Relaxed surfaces of Fe32AsSe8S23 (Cm)

Miller indices refer to the conventional cell with roughly a = 11.1 Å, b = 10.7 Å, c = 21.7 Å, beta = 90.1°. A slab's termination, or an adsorbate's site, needn't be the most stable one. Unless it was free, the lattice is the bulk crystal's, which may come from another functional.

A (001) slab (1 As, 32 Fe, 23 S and 8 Se atoms), relaxed in r2SCAN with the first 32 atoms held:
64
Lattice="7.7145 0 0 -0.313 7.7082 0 0 0 32.9679" pbc="T T F"
S 0.933 0.971 12.547
S 4.79 0.971 12.548
S 0.776 4.826 12.548
S 4.634 4.826 12.548
Fe 2.861 0.971 13.797
Fe 6.719 0.971 13.797
Fe 0.855 2.898 13.797
Fe 4.712 2.898 13.798
Fe 2.705 4.826 13.798
Fe 6.562 4.826 13.798
Fe 0.698 6.753 13.797
Fe 4.555 6.753 13.798
S 2.783 2.898 15.048
S 6.64 2.898 15.048
S 2.627 6.753 15.048
S 6.484 6.753 15.048
S 0.933 0.972 17.812
S 4.79 0.971 17.809
S 0.776 4.825 17.809
S 4.633 4.825 17.806
Fe 2.862 0.971 19.061
Fe 6.718 0.971 19.061
Fe 0.854 2.899 19.061
Fe 4.712 2.899 19.057
Fe 2.706 4.825 19.057
Fe 6.561 4.825 19.056
Fe 0.698 6.751 19.061
Fe 4.555 6.752 19.056
S 2.786 2.901 20.31
S 6.638 2.901 20.309
S 6.481 6.75 20.309
S 2.629 6.75 20.309
Se 0.933 0.971 7.072
Se 4.79 0.971 7.072
Se 0.776 4.826 7.072
Se 4.634 4.825 7.072
Fe 2.862 0.971 8.542
Fe 6.719 0.971 8.542
Fe 0.854 2.898 8.542
Fe 4.712 2.898 8.542
Fe 2.705 4.826 8.542
Fe 6.562 4.826 8.542
Fe 0.698 6.752 8.542
Fe 4.556 6.752 8.542
S 2.783 2.899 9.783
S 6.64 2.899 9.783
S 2.627 6.753 9.783
S 6.484 6.753 9.783
Se 0.928 0.966 22.974
S 4.78 0.984 23.157
S 0.789 4.816 23.157
S 4.646 4.839 23.165
Fe 6.702 0.943 24.432
Fe 2.875 0.965 24.423
Fe 0.847 2.912 24.423
Fe 4.72 2.906 24.405
Fe 2.712 4.834 24.405
Fe 6.564 4.856 24.422
Fe 0.67 6.735 24.433
Fe 4.586 6.756 24.422
Se 2.785 2.901 25.883
Se 6.636 2.903 25.885
Se 2.632 6.748 25.885
As 6.488 6.756 25.896

A (001) slab (1 As, 32 Fe, 23 S and 8 Se atoms), relaxed in r2SCAN with the first 32 atoms held:
64
Lattice="7.7145 0 0 -0.313 7.7082 0 0 0 33.203" pbc="T T F"
Se 0.933 0.972 12.893
Se 4.793 0.972 12.894
Se 0.777 4.828 12.894
Se 4.637 4.829 12.894
Fe 2.863 0.973 14.363
Fe 6.72 0.973 14.364
Fe 0.856 2.9 14.363
Fe 4.713 2.9 14.363
Fe 2.707 4.827 14.363
Fe 6.564 4.827 14.364
Fe 0.7 6.754 14.364
Fe 4.557 6.754 14.364
S 2.785 2.9 15.603
S 6.642 2.9 15.603
S 2.628 6.754 15.603
S 6.486 6.754 15.604
S 0.934 0.973 18.37
S 4.792 0.973 18.37
S 0.778 4.827 18.37
S 4.635 4.827 18.371
Fe 2.863 0.973 19.62
Fe 6.72 0.973 19.62
Fe 0.856 2.9 19.62
Fe 4.713 2.9 19.621
Fe 2.707 4.827 19.621
Fe 6.564 4.827 19.621
Fe 0.7 6.754 19.62
Fe 4.557 6.754 19.621
S 2.785 2.9 20.871
S 6.642 2.9 20.871
S 2.628 6.754 20.871
S 6.486 6.754 20.871
Se 0.926 0.965 7.053
S 4.78 0.984 7.26
S 0.789 4.816 7.26
S 4.647 4.84 7.273
Fe 6.706 0.943 8.523
Fe 2.87 0.964 8.513
Fe 0.847 2.906 8.512
Fe 4.72 2.906 8.508
Fe 2.711 4.835 8.508
Fe 6.565 4.857 8.526
Fe 0.67 6.739 8.524
Fe 4.586 6.758 8.526
Se 2.781 2.897 9.98
Se 6.64 2.9 9.983
Se 2.628 6.752 9.984
As 6.491 6.76 9.995
S 0.933 0.969 23.631
S 4.79 0.969 23.631
S 0.776 4.823 23.631
S 4.634 4.823 23.632
Fe 2.861 0.969 24.882
Fe 6.719 0.969 24.882
Fe 0.855 2.896 24.882
Fe 4.712 2.896 24.882
Fe 2.705 4.823 24.882
Fe 6.562 4.823 24.882
Fe 0.698 6.75 24.882
Fe 4.555 6.75 24.882
S 2.783 2.896 26.134
S 6.641 2.896 26.134
S 2.627 6.75 26.134
S 6.484 6.75 26.134
